Relaxed crystal structures

Mg3HgSe4 (P-43m), relaxed in r2SCAN+rVV10:
{"group": "P-43m", "cell": {"a": 5.979}, "sites": [["Mg", "3c", 0, 0.5, 0.5], ["Hg", "1a", 0, 0, 0], ["Se", "4e", 0.2575, 0.2575, 0.2575]]}

Mg3Hg2Se5 (I-4m2), relaxed in r2SCAN+rVV10:
{"group": "I-4m2", "cell": {"a": 4.264, "c": 29.909}, "sites": [["Mg", "2a", 0, 0, 0], ["Mg", "4e", 0, 0, 0.4035], ["Hg", "4e", 0, 0, 0.1972], ["Se", "2c", 0, 0.5, 0.25], ["Se", "4f", 0, 0.5, 0.0483], ["Se", "4f", 0, 0.5, 0.6441]]}

MgCdSe2 (P-4m2), relaxed in r2SCAN+rVV10:
{"group": "P-4m2", "cell": {"a": 4.263, "c": 5.982}, "sites": [["Mg", "1a", 0, 0, 0], ["Cd", "1c", 0.5, 0.5, 0.5], ["Se", "2g", 0, 0.5, 0.2389]]}

MgZn2Se3 (Cc), relaxed in r2SCAN+rVV10:
{"group": "Cc", "cell": {"a": 7.022, "b": 12.19, "c": 7.013, "beta": 109.32}, "sites": [["Mg", "4a", 0, 0.0858, 0], ["Zn", "4a", 0.0008, 0.2529, 0.5002], ["Zn", "4a", 0.0018, 0.4172, 0.0001], ["Se", "4a", 0.37, 0.411, 0.1159], ["Se", "4a", 0.3714, 0.2431, 0.6289], ["Se", "4a", 0.386, 0.0823, 0.1294]]}

Mg2HgSe3 (Cc), relaxed in r2SCAN+rVV10:
{"group": "Cc", "cell": {"a": 7.337, "b": 12.709, "c": 7.361, "beta": 109.6}, "sites": [["Mg", "4a", 0, 0.0821, 0], ["Mg", "4a", 0.0043, 0.2491, 0.5003], ["Hg", "4a", 0.0036, 0.4137, -0.0001], ["Se", "4a", 0.3707, 0.0876, 0.116], ["Se", "4a", 0.3745, 0.2571, 0.6309], ["Se", "4a", 0.3896, 0.4161, 0.1309]]}

Mg2HgSe3 (Cmc21), relaxed in r2SCAN+rVV10:
{"group": "Cmc2_1", "cell": {"a": 12.714, "b": 7.345, "c": 6.931}, "sites": [["Mg", "8b", 0.1683, 0.3335, 0], ["Hg", "4a", 0, 0.1719, 0.502], ["Se", "8b", 0.172, 0.3401, 0.37], ["Se", "4a", 0, 0.1748, 0.887]]}

Mg3CdSe4 (P-43m), relaxed in r2SCAN+rVV10:
{"group": "P-43m", "cell": {"a": 5.97}, "sites": [["Mg", "3c", 0, 0.5, 0.5], ["Cd", "1a", 0, 0, 0], ["Se", "4e", 0.2556, 0.2556, 0.2556]]}

Mg3CdSe4 (Pmn21), relaxed in r2SCAN+rVV10:
{"group": "Pmn2_1", "cell": {"a": 8.465, "b": 7.328, "c": 6.864}, "sites": [["Cd", "2a", 0, 0.8337, 0.5], ["Mg", "2a", 0, 0.168, -0.0008], ["Mg", "4b", 0.2501, 0.3337, 0.4987], ["Se", "2a", 0, 0.8347, 0.8868], ["Se", "2a", 0, 0.1749, 0.3733], ["Se", "4b", 0.2444, 0.3368, 0.8729]]}

MgSe (P63mc), relaxed in r2SCAN+rVV10:
{"group": "P6_3mc", "cell": {"a": 4.211, "c": 6.788}, "sites": [["Mg", "2b", "1/3", "2/3", 0], ["Se", "2b", "1/3", "2/3", 0.379]]}

MgSe (F-43m), relaxed in r2SCAN+rVV10:
{"group": "F-43m", "cell": {"a": 5.928}, "sites": [["Mg", "4a", 0, 0, 0], ["Se", "4c", 0.25, 0.25, 0.25]]}
